Relaxed point defects in CdSb4Te7 (P-3m1)

Each is one defect in a periodic cell, named by the atoms that it adds and removes. Nearby atoms may have rearranged, and its site needn't be the most stable one. Unless it was free, the lattice is the bulk crystal's, which may come from another functional.

Cd in place of one Sb atom (Cd17Sb63Te112, charge -1), relaxed in r2SCAN+rVV10:
192
Lattice="17.2239 0 0 8.612 14.9164 0 0 0 23.8659" pbc="T T T"
Cd 8.616 0.008 0.007
Cd 17.229 0.014 0.007
Cd 2.154 3.731 0.012
Cd 6.466 3.729 0.003
Cd 10.768 3.729 0.002
Cd 15.083 3.73 0.009
Cd 8.618 7.464 0.002
Cd 12.928 7.47 0.003
Cd 21.531 7.471 0.005
Cd 6.463 11.196 0.006
Cd 10.776 11.196 0.003
Cd 15.071 11.195 0.012
Cd 19.386 11.196 0.014
Cd 4.257 0.033 0.054
Cd 12.974 0.035 0.054
Cd 17.227 7.406 0.056
Te 6.469 1.242 1.684
Te 10.757 1.242 1.683
Te 2.107 1.278 1.722
Te 15.119 1.273 1.711
Te 17.228 4.922 1.718
Te 4.313 4.982 1.684
Te 8.613 4.978 1.689
Te 12.918 4.978 1.682
Te 6.462 8.706 1.691
Te 10.765 8.706 1.688
Te 15.075 8.721 1.679
Te 19.374 8.721 1.684
Te 8.613 12.434 1.684
Te 12.926 12.433 1.679
Te 17.223 12.438 1.706
Te 21.526 12.432 1.684
Sb 4.283 2.51 3.692
Sb 8.611 2.479 3.674
Sb 12.934 2.506 3.692
Sb 6.455 6.209 3.684
Sb 10.767 6.211 3.678
Sb 15.065 6.182 3.696
Sb 19.381 6.184 3.693
Sb 8.612 9.95 3.68
Sb 12.92 9.947 3.677
Sb 17.222 9.935 3.672
Sb 21.523 9.947 3.673
Sb 10.727 13.687 3.703
Sb 15.061 13.676 3.673
Sb 19.383 13.676 3.673
Sb 23.714 13.684 3.696
Cd 17.227 2.482 3.753
Te 4.286 0.013 5.347
Te 8.609 -0.001 5.343
Te 12.931 0.007 5.348
Te 2.181 3.745 5.321
Te 6.455 3.722 5.349
Te 10.762 3.73 5.35
Te 15.045 3.739 5.311
Te 17.223 7.441 5.349
Te 8.615 7.458 5.349
Te 12.916 7.46 5.347
Te 21.523 7.456 5.347
Te 10.765 11.186 5.35
Te 15.065 11.183 5.345
Te 19.374 11.182 5.346
Te 23.682 11.193 5.346
Te 8.604 14.894 5.328
Te 2.157 1.252 8.265
Te 6.468 1.255 8.272
Te 10.772 1.255 8.269
Te 15.082 1.253 8.267
Te 4.324 4.988 8.276
Te 8.62 4.98 8.27
Te 12.912 4.99 8.277
Te 17.23 4.98 8.264
Te 6.466 8.707 8.276
Te 10.77 8.707 8.278
Te 15.078 8.711 8.269
Te 19.382 8.71 8.269
Te 8.619 12.423 8.278
Te 12.924 12.438 8.271
Te 17.23 12.44 8.27
Te 21.539 12.439 8.271
Sb 4.304 2.487 9.962
Sb 8.611 2.487 9.965
Sb 12.917 2.488 9.962
Sb 17.224 2.486 9.963
Sb 6.455 6.212 9.965
Sb 10.765 6.212 9.969
Sb 15.067 6.214 9.961
Sb 19.376 6.214 9.962
Sb 8.61 9.947 9.972
Sb 12.918 9.943 9.965
Sb 17.221 9.944 9.967
Sb 21.525 9.943 9.964
Sb 10.762 13.671 9.962
Sb 15.069 13.673 9.967
Sb 19.375 13.675 9.964
Sb 23.684 13.673 9.964
Te 0.001 0.001 11.93
Te 4.306 0.002 11.929
Te 8.614 -0.001 11.929
Te 12.92 0.002 11.929
Te 2.155 3.73 11.93
Te 6.46 3.728 11.932
Te 10.766 3.728 11.934
Te 15.072 3.731 11.929
Te 4.306 7.46 11.932
Te 12.919 7.459 11.932
Te 17.225 7.459 11.929
Te 6.458 11.188 11.932
Te 10.767 11.188 11.932
Te 15.072 11.189 11.929
Te 19.377 11.19 11.929
Te 8.614 7.457 11.953
Sb 2.157 1.245 13.896
Sb 6.464 1.247 13.898
Sb 10.767 1.245 13.901
Sb 15.074 1.246 13.896
Sb 4.311 4.976 13.898
Sb 8.615 4.978 13.897
Sb 12.917 4.977 13.896
Sb 17.228 4.976 13.896
Sb 6.466 8.7 13.896
Sb 10.765 8.701 13.899
Sb 15.074 8.704 13.901
Sb 19.381 8.705 13.899
Sb 8.615 12.428 13.897
Sb 12.922 12.432 13.9
Sb 17.225 12.431 13.906
Sb 21.532 12.433 13.9
Te 4.303 2.479 15.588
Te 8.608 2.476 15.592
Te 12.913 2.48 15.59
Te 17.219 2.48 15.592
Te 6.451 6.207 15.593
Te 10.763 6.208 15.594
Te 15.067 6.21 15.589
Te 19.372 6.21 15.59
Te 8.608 9.94 15.594
Te 12.917 9.94 15.594
Te 17.219 9.938 15.594
Te 21.523 9.939 15.591
Te 10.762 13.667 15.588
Te 15.067 13.668 15.593
Te 19.371 13.666 15.596
Te 23.678 13.667 15.589
Te 0.012 0.005 18.51
Te 4.316 0.013 18.514
Te 8.619 0.006 18.521
Te 12.929 0.012 18.515
Te 2.168 3.743 18.51
Te 6.47 3.742 18.513
Te 10.774 3.74 18.512
Te 15.078 3.743 18.508
Te 4.318 7.47 18.514
Te 8.623 7.469 18.507
Te 12.928 7.468 18.513
Te 17.236 7.47 18.514
Te 6.468 11.196 18.513
Te 10.775 11.2 18.512
Te 15.086 11.204 18.522
Te 19.38 11.2 18.522
Sb 2.162 1.255 20.181
Sb 6.469 1.254 20.184
Sb 10.774 1.252 20.184
Sb 15.083 1.255 20.18
Sb 4.313 4.983 20.191
Sb 8.623 4.983 20.176
Sb 12.93 4.982 20.188
Sb 17.233 4.984 20.179
Sb 6.468 8.713 20.178
Sb 10.778 8.715 20.177
Sb 15.085 8.714 20.185
Sb 19.385 8.714 20.188
Sb 8.621 12.442 20.188
Sb 12.931 12.444 20.184
Sb 17.233 12.442 20.21
Sb 21.536 12.442 20.185
Te 4.31 2.491 22.167
Te 8.619 2.496 22.16
Te 12.929 2.491 22.164
Te 17.232 2.492 22.163
Te 6.465 6.22 22.173
Te 10.777 6.22 22.172
Te 15.079 6.216 22.163
Te 19.385 6.216 22.166
Te 12.921 9.946 22.156
Te 17.233 9.933 22.179
Te 21.543 9.947 22.162
Te 8.621 9.951 22.173
Te 10.769 13.681 22.164
Te 15.065 13.686 22.179
Te 19.4 13.686 22.181
Te 23.692 13.68 22.165

Sb in place of one Te atom (Cd16Sb65Te111, charge -1), relaxed in r2SCAN+rVV10:
192
Lattice="17.2239 0 0 8.612 14.9164 0 0 0 23.8659" pbc="T T T"
Te 2.149 1.243 1.684
Te 6.455 1.243 1.685
Te 10.761 1.243 1.685
Te 15.066 1.243 1.684
Te 4.301 4.971 1.684
Te 8.608 4.972 1.688
Te 12.915 4.972 1.684
Te 17.22 4.972 1.684
Te 6.453 8.702 1.688
Te 10.761 8.701 1.687
Te 15.067 8.7 1.686
Te 19.372 8.7 1.686
Te 8.608 12.431 1.685
Te 12.914 12.43 1.686
Te 17.22 12.43 1.686
Te 21.526 12.43 1.685
Sb 4.302 2.478 3.681
Sb 8.607 2.477 3.681
Sb 12.912 2.478 3.681
Sb 17.219 2.478 3.679
Sb 6.453 6.207 3.676
Sb 10.76 6.207 3.677
Sb 15.065 6.208 3.679
Sb 19.372 6.209 3.68
Sb 8.606 9.938 3.677
Sb 12.914 9.937 3.68
Sb 17.218 9.939 3.684
Sb 21.521 9.938 3.682
Sb 10.759 13.665 3.68
Sb 15.068 13.664 3.685
Sb 19.368 13.665 3.685
Sb 23.677 13.665 3.681
Te 6.452 3.722 5.349
Te 10.759 3.722 5.349
Te 15.065 3.722 5.349
Te 19.37 3.722 5.349
Te 8.606 7.451 5.344
Te 12.912 7.451 5.348
Te 21.523 7.45 5.349
Te 10.758 11.18 5.348
Te 23.676 11.181 5.349
Te 25.83 14.91 5.35
Te 17.217 7.451 5.35
Te 15.064 11.179 5.351
Te 19.369 11.181 5.353
Te 12.912 14.909 5.351
Te 17.217 14.909 5.353
Te 21.524 14.91 5.35
Te 2.155 1.252 8.295
Te 6.462 1.26 8.281
Te 10.777 1.264 8.285
Te 15.081 1.255 8.295
Te 4.307 4.977 8.292
Te 8.617 4.983 8.275
Te 12.929 4.979 8.291
Te 17.228 4.977 8.295
Te 6.465 8.708 8.274
Te 10.767 8.708 8.274
Te 15.066 8.702 8.28
Te 19.389 8.703 8.28
Te 8.619 12.444 8.291
Te 12.913 12.433 8.281
Te 17.228 12.438 8.273
Te 21.549 12.44 8.284
Sb 12.925 9.949 9.95
Sb 4.293 2.482 10
Sb 8.606 2.474 9.951
Sb 12.925 2.483 10
Sb 17.221 2.486 9.995
Sb 6.452 6.214 9.967
Sb 10.765 6.213 9.967
Sb 15.078 6.212 10.001
Sb 19.366 6.209 9.999
Sb 8.608 9.948 9.966
Sb 17.221 9.933 9.98
Sb 21.514 9.95 9.95
Sb 10.764 13.683 10.001
Sb 15.059 13.679 9.982
Sb 19.384 13.68 9.984
Sb 23.682 13.685 10
Te 8.611 0.001 11.929
Te 17.225 0.007 11.947
Te 6.456 3.733 11.937
Te 10.765 3.733 11.938
Te 15.077 3.73 11.946
Te 19.37 3.728 11.945
Te 4.306 7.457 11.937
Te 8.611 7.46 11.931
Te 12.916 7.456 11.938
Te 17.224 7.478 11.913
Te 6.46 11.189 11.938
Te 10.761 11.188 11.938
Te 15.07 11.188 11.93
Te 19.375 11.188 11.93
Te 12.932 14.909 11.915
Te 21.515 14.91 11.917
Sb 6.446 1.242 13.884
Sb 10.78 1.243 13.885
Sb 4.298 4.971 13.887
Sb 8.612 4.976 13.899
Sb 12.927 4.971 13.887
Sb 6.46 8.705 13.898
Sb 10.767 8.703 13.898
Sb 15.081 8.692 13.884
Sb 19.368 8.693 13.884
Sb 8.615 12.44 13.885
Sb 12.913 12.445 13.884
Sb 17.225 12.434 13.888
Sb 21.536 12.446 13.884
Sb 2.071 1.293 14.044
Sb 15.152 1.291 14.04
Sb 17.224 4.879 14.044
Te 4.303 2.484 15.606
Te 8.602 2.476 15.576
Te 12.908 2.484 15.605
Te 6.447 6.208 15.589
Te 10.76 6.207 15.589
Te 15.057 6.209 15.607
Te 19.375 6.21 15.607
Te 8.605 9.94 15.588
Te 12.913 9.938 15.578
Te 17.217 9.936 15.583
Te 21.519 9.938 15.577
Te 10.754 13.661 15.608
Te 15.062 13.668 15.582
Te 19.371 13.667 15.582
Te 23.678 13.662 15.604
Sb 17.216 2.481 15.761
Te 0.006 0.002 18.501
Te 4.314 0.006 18.504
Te 8.617 0.007 18.503
Te 12.921 0.006 18.503
Te 2.164 3.74 18.502
Te 6.47 3.74 18.506
Te 10.765 3.738 18.504
Te 15.072 3.739 18.501
Te 4.317 7.469 18.506
Te 8.616 7.466 18.508
Te 12.917 7.47 18.506
Te 17.23 7.468 18.504
Te 6.465 11.19 18.504
Te 10.769 11.189 18.505
Te 15.076 11.194 18.502
Te 19.382 11.195 18.503
Sb 2.158 1.249 20.168
Sb 10.767 1.25 20.17
Sb 15.075 1.25 20.167
Sb 6.465 1.252 20.171
Sb 4.316 4.983 20.174
Sb 8.616 4.981 20.174
Sb 12.915 4.982 20.171
Sb 17.228 4.981 20.168
Sb 6.463 8.71 20.175
Sb 10.766 8.708 20.176
Sb 15.073 8.709 20.17
Sb 19.383 8.71 20.17
Sb 8.615 12.432 20.171
Sb 12.921 12.435 20.17
Sb 17.227 12.437 20.17
Sb 21.534 12.436 20.169
Te 4.308 2.486 22.16
Te 8.614 2.485 22.163
Te 12.922 2.486 22.159
Te 17.226 2.486 22.159
Te 6.461 6.215 22.167
Te 10.767 6.213 22.168
Te 15.075 6.214 22.16
Te 19.378 6.214 22.16
Te 8.613 9.945 22.167
Te 12.922 9.944 22.165
Te 17.226 9.944 22.164
Te 21.531 9.944 22.163
Te 10.768 13.675 22.16
Te 15.073 13.673 22.163
Te 19.38 13.672 22.161
Te 23.685 13.676 22.16
Cd -0.001 0.001 23.857
Cd 4.305 0 23.859
Cd 8.611 -0.001 23.859
Cd 12.917 0 23.858
Cd 6.458 3.727 23.86
Cd 10.765 3.727 23.859
Cd 15.071 3.728 23.857
Cd 19.374 3.728 23.857
Cd 8.611 7.459 23.863
Cd 12.918 7.458 23.86
Cd 17.222 7.458 23.859
Cd 21.527 7.458 23.86
Cd 10.765 11.189 23.86
Cd 15.07 11.187 23.86
Cd 19.375 11.187 23.859
Cd 23.681 11.19 23.859
